Relaxed surfaces of HfN (P63/mmc)

Miller indices refer to the conventional cell with roughly a = 3.1 Å, c = 10.7 Å. A slab's termination, or an adsorbate's site, needn't be the most stable one. Unless it was free, the lattice is the bulk crystal's, which may come from another functional.

A (10-11) slab (32 Hf and 32 N atoms), relaxed in r2SCAN:
64
Lattice="6.3408 0 0 1.5852 11.0321 0 0 0 25.6371" pbc="T T F"
Hf 6.342 0.062 7.691
Hf 3.198 8.142 7.91
Hf 6.312 8.142 7.909
N 1.584 6.615 8.227
N 4.756 6.593 8.188
N 1.461 0.98 8.731
N 4.882 0.979 8.731
Hf 3.168 5.249 8.917
Hf 6.343 5.25 8.924
N 1.584 9.382 8.945
N 4.757 9.269 8.979
N 1.587 3.767 9.378
N 4.754 3.766 9.373
Hf 3.17 2.116 9.771
Hf 6.341 2.189 9.903
Hf 3.22 10.355 10.113
Hf 6.293 10.358 10.115
Hf 1.585 7.564 10.419
Hf 4.755 7.515 10.466
N 3.174 5.925 10.916
N 6.336 5.93 10.922
N 3.171 0.327 11.337
N 6.341 0.313 11.357
Hf 1.591 4.473 11.507
Hf 4.749 4.454 11.51
N 3.175 8.651 11.657
N 6.335 8.651 11.656
N 3.165 3.033 12.017
N 6.346 3.037 12.043
Hf 1.594 1.463 12.545
Hf 4.747 1.463 12.549
Hf 1.586 9.664 12.816
Hf 4.755 9.667 12.821
Hf 3.162 6.836 13.092
Hf 6.349 6.836 13.088
N 1.59 5.265 13.62
N 4.751 5.262 13.594
N 3.165 10.68 13.98
N 6.346 10.68 13.981
Hf 3.165 3.826 14.13
Hf 6.348 3.845 14.127
N 1.585 7.972 14.3
N 4.755 7.986 14.28
N 1.582 2.374 14.721
N 4.76 2.369 14.715
Hf 3.17 0.735 15.218
Hf 6.341 0.784 15.171
Hf 3.12 8.975 15.524
Hf 6.389 8.973 15.522
Hf 4.755 6.11 15.734
Hf 1.586 6.183 15.866
N 3.169 4.532 16.259
N 6.342 4.532 16.264
Hf 1.588 3.05 16.72
Hf 4.754 3.049 16.713
N 4.757 9.949 16.692
N 1.584 10.062 16.658
N 3.295 7.318 16.906
N 6.214 7.32 16.906
N 3.171 1.684 17.41
N 6.341 1.706 17.449
Hf 1.557 0.157 17.727
Hf 4.785 0.157 17.728
Hf 4.755 8.237 17.947

A (20-21) slab (32 Hf and 32 N atoms), relaxed in r2SCAN with the first 28 atoms held:
64
Lattice="3.1704 0 0 1.5852 21.5457 0 0 0 27.7556" pbc="T T F"
N 1.585 19.363 11.585
Hf 1.585 7.132 11.859
Hf 3.17 15.197 11.972
Hf 3.17 1.716 12.086
N 1.585 11.031 12.36
N 3.17 5.615 12.587
N 1.585 13.831 12.72
Hf 3.17 20.496 12.653
N 3.17 8.416 12.947
Hf 1.585 17.73 13.221
Hf 1.585 4.249 13.334
Hf 3.17 12.314 13.447
N 3.17 0.083 13.721
N 3.17 16.213 13.948
Hf 1.585 9.548 14.015
N 3.17 2.883 14.081
N 3.17 19.014 14.308
Hf 3.17 6.782 14.582
Hf 1.585 14.847 14.696
Hf 1.585 1.367 14.809
N 3.17 10.681 15.083
N 1.585 5.265 15.31
N 3.17 13.481 15.443
Hf 1.585 20.146 15.376
N 1.585 8.066 15.67
Hf 3.17 17.38 15.944
Hf 3.17 3.899 16.057
Hf 1.585 11.964 16.171
N 3.17 8.955 7.822
Hf 1.585 18.418 7.993
N 3.17 16.919 8.464
Hf 1.585 10.043 8.563
N 3.17 19.746 8.84
Hf 3.17 7.448 9.255
Hf 1.585 15.627 9.312
N 3.17 11.344 9.629
N 1.585 5.933 9.76
N 3.17 14.209 9.96
Hf 1.585 20.774 9.993
N 1.585 8.739 10.227
Hf 3.17 18.083 10.534
Hf 1.585 12.68 10.62
Hf 3.17 4.68 10.679
N 1.585 0.415 10.992
N 1.585 16.564 11.21
Hf 3.17 9.927 11.302
N 1.585 3.277 11.35
N 3.17 21.273 16.455
N 1.585 15.839 16.66
N 1.585 2.527 16.817
Hf 3.17 9.184 16.839
N 1.585 18.682 17.031
Hf 1.585 6.33 17.251
Hf 3.17 14.43 17.344
Hf 3.17 1.011 17.499
N 1.585 10.36 17.853
Hf 3.17 19.871 18.042
N 3.17 4.929 18.103
N 1.585 13.18 18.224
Hf 1.585 3.5 18.708
Hf 3.17 11.676 18.699
N 1.585 20.896 19.204
N 3.17 2.179 19.555
Hf 1.585 0.685 20.033

A (10-12) slab (20 Hf and 20 N atoms), relaxed in r2SCAN:
40
Lattice="3.1704 0 0 0 12.0135 0 0 0 27.5476" pbc="T T F"
N 0 7.275 7.713
N 1.585 3.83 8.584
Hf 0 5.435 8.618
Hf 1.585 8.192 8.66
Hf 0 2.301 8.98
N 1.585 0.748 9.053
Hf 0 11.083 9.35
N 1.585 6.315 9.939
N 0 8.974 10.251
Hf 1.585 4.204 10.975
N 0 2.518 11.081
Hf 1.585 0.941 11.32
Hf 0 7.071 11.304
N 0 11.448 11.57
Hf 1.585 9.786 11.704
N 0 5.036 12.399
N 1.585 7.702 12.731
Hf 0 2.925 13.368
N 1.585 1.269 13.531
Hf 1.585 5.738 13.774
Hf 0 11.745 13.774
N 1.585 10.208 14.016
Hf 0 8.552 14.179
N 1.585 3.775 14.817
N 0 6.441 15.149
Hf 1.585 1.691 15.844
N 0 0.028 15.977
Hf 0 4.406 16.243
Hf 1.585 10.535 16.228
N 0 8.959 16.467
Hf 1.585 7.273 16.572
N 0 2.503 17.297
N 1.585 5.162 17.608
Hf 0 0.393 18.197
N 1.585 10.729 18.494
Hf 0 9.176 18.568
Hf 1.585 3.285 18.888
Hf 0 6.042 18.93
N 1.585 7.647 18.963
N 0 4.202 19.835
